Relaxed structures: Fm-3m BaO(100) on Cmcm InVO4(011)

4 cells of BaO(100) on 1 of InVO4(011), with [001] along [100]; the film is strained by +4.2% and −2.7% in the plane and −0.1% along its normal. The learned potential PET-MAD placed the film on the substrate, for up to three pairs of terminations. DFT then relaxed up to 6 Å on each side of the interface, with the rest of the substrate held and the rest of the film rigid, and the same atoms of each slab alone.

The interface (28 Ba, 14 In, 84 O and 14 V atoms), relaxed in r2SCAN+rVV10:
140
Lattice="5.7511 0 0 0 10.7321 0 0 0 50.4" pbc="T T F"
O 5.748 5.44 6.598
O 0.003 0.245 6.68
O 1.383 2.78 6.772
O 4.359 2.771 6.771
V 5.75 1.93 7.266
In 2.875 3.681 7.869
In 0.002 9.443 7.93
V 5.749 5.78 8.138
O 5.745 7.505 8.318
O 1.517 5.099 8.847
O 4.231 5.096 8.848
O 5.748 1.923 8.945
O 2.875 7.787 9.401
O 1.41 10.138 9.364
O 4.34 10.137 9.363
O 2.875 2.272 9.455
V 2.875 9.35 9.95
In 2.874 5.903 10.375
In 5.75 0.582 10.539
V 2.874 2.469 11.091
O 2.874 4.084 11.467
O 2.877 9.427 11.601
O 1.405 1.71 11.72
O 4.345 1.712 11.72
O 1.481 6.748 11.882
O 4.269 6.746 11.881
O 0.001 4.409 12.031
O 0.001 9.783 12.029
V 0 5.993 12.515
In 0 2.563 13.1
In 2.876 7.929 13.1
V 0 9.865 13.686
O 0 0.725 14.181
O 0 6.094 14.178
O 1.476 9.095 14.29
O 4.275 9.095 14.29
O 1.4 3.44 14.516
O 4.351 3.44 14.516
O 2.876 1.078 14.625
O 2.876 6.441 14.628
V 2.876 2.669 15.12
In 0 4.605 15.706
In 2.876 9.971 15.706
V 2.876 6.541 16.291
O 2.876 2.77 16.784
O 2.876 8.133 16.786
O 1.4 5.771 16.895
O 4.351 5.771 16.895
O 1.476 0.116 17.122
O 4.275 0.116 17.122
O 0 3.117 17.233
O 0 8.486 17.231
V 0 10.078 17.726
In 2.876 1.282 18.311
In 0 6.648 18.311
V 0 3.218 18.897
O 0 4.804 19.386
O 0 10.146 19.385
O 1.479 2.459 19.52
O 4.272 2.46 19.518
O 1.399 7.51 19.718
O 4.357 7.509 19.716
O 2.874 10.532 19.828
O 2.873 5.156 19.915
V 2.878 6.761 20.33
In 0.002 8.64 20.923
In 2.874 3.317 20.983
V 2.875 10.614 21.482
O 2.882 1.458 22.025
O 2.889 6.947 21.977
O 1.413 9.829 22.078
O 4.333 9.816 22.077
O 4.245 4.194 22.438
O 1.531 4.183 22.483
O 0.003 1.802 22.606
O 0.035 7.309 22.581
V 0 3.444 23.052
In 2.903 5.513 23.525
In 5.742 10.659 23.466
V 0.037 7.298 24.254
O 5.706 3.528 24.658
O 1.458 6.423 24.73
O 4.387 6.389 24.707
O 0.001 8.999 24.721
Ba 0.198 4.768 27.013
Ba 3.056 7.413 26.994
Ba 3.091 2.037 27.09
Ba 0.214 10.059 27.229
O 0.009 1.963 27.332
O 2.882 4.676 27.256
O 0 7.391 27.297
O 2.895 10.104 27.316
O 3.005 2.038 29.802
Ba 3.077 4.735 29.83
Ba 0.207 2.067 29.867
O 0.117 4.716 29.886
Ba 0.199 7.37 29.868
O 2.978 7.396 29.852
O 0.126 10.075 29.917
Ba 3.084 10.07 29.879
O 0.165 2.032 32.632
Ba 3.041 2.032 32.632
Ba 0.165 4.715 32.632
O 3.041 4.715 32.632
O 0.165 7.398 32.632
Ba 3.041 7.398 32.632
Ba 0.165 10.081 32.632
O 3.041 10.081 32.632
Ba 0.165 2.032 35.387
O 3.041 2.032 35.387
O 0.165 4.715 35.387
Ba 3.041 4.715 35.387
Ba 0.165 7.398 35.387
O 3.041 7.398 35.387
O 0.165 10.081 35.387
Ba 3.041 10.081 35.387
O 0.165 2.032 38.142
Ba 3.041 2.032 38.142
Ba 0.165 4.715 38.142
O 3.041 4.715 38.142
O 0.165 7.398 38.142
Ba 3.041 7.398 38.142
Ba 0.165 10.081 38.142
O 3.041 10.081 38.142
Ba 0.173 2.033 40.911
Ba 3.048 4.716 40.911
Ba 0.173 7.399 40.911
Ba 3.048 10.082 40.911
O 3.015 2.032 40.973
O 0.14 4.715 40.973
O 3.015 7.398 40.973
O 0.14 10.081 40.973
O 0.158 2.02 43.494
O 3.033 4.703 43.494
O 0.158 7.386 43.494
O 3.033 10.069 43.494
Ba 3.038 2.028 43.631
Ba 0.163 4.711 43.631
Ba 3.038 7.394 43.631
Ba 0.163 10.077 43.631

The strained slab of Fm-3m BaO(100) alone (28 Ba and 28 O atoms), relaxed in r2SCAN+rVV10:
56
Lattice="5.7511 0 0 0 10.7321 0 0 0 30.24" pbc="T T F"
Ba 3.1 2.042 6.893
Ba 0.224 4.725 6.894
Ba 3.099 7.407 6.893
Ba 0.224 10.09 6.894
O 5.704 2.041 7.027
O 2.829 4.724 7.027
O 5.704 7.407 7.027
O 2.829 10.091 7.027
O 2.999 2.042 9.534
O 0.125 4.725 9.534
O 2.998 7.408 9.534
O 0.125 10.091 9.534
Ba 0.222 2.042 9.606
Ba 3.098 4.725 9.606
Ba 0.222 7.408 9.606
Ba 3.098 10.091 9.606
O 0.172 2.044 12.369
Ba 3.048 2.044 12.369
Ba 0.172 4.727 12.369
O 3.048 4.727 12.369
O 0.172 7.41 12.369
Ba 3.048 7.41 12.369
Ba 0.172 10.093 12.369
O 3.048 10.093 12.369
Ba 0.172 2.044 15.124
O 3.048 2.044 15.124
O 0.172 4.727 15.124
Ba 3.048 4.727 15.124
Ba 0.172 7.41 15.124
O 3.048 7.41 15.124
O 0.172 10.093 15.124
Ba 3.048 10.093 15.124
O 0.172 2.044 17.879
Ba 3.048 2.044 17.879
Ba 0.172 4.727 17.879
O 3.048 4.727 17.879
O 0.172 7.41 17.879
Ba 3.048 7.41 17.879
Ba 0.172 10.093 17.879
O 3.048 10.093 17.879
Ba 0.18 2.045 20.648
Ba 3.055 4.728 20.648
Ba 0.18 7.411 20.648
Ba 3.055 10.094 20.648
O 3.022 2.044 20.71
O 0.146 4.727 20.71
O 3.022 7.41 20.71
O 0.146 10.093 20.71
O 0.165 2.032 23.232
O 3.04 4.715 23.232
O 0.165 7.398 23.232
O 3.04 10.081 23.232
Ba 3.045 2.04 23.369
Ba 0.17 4.723 23.369
Ba 3.045 7.406 23.369
Ba 0.17 10.089 23.369
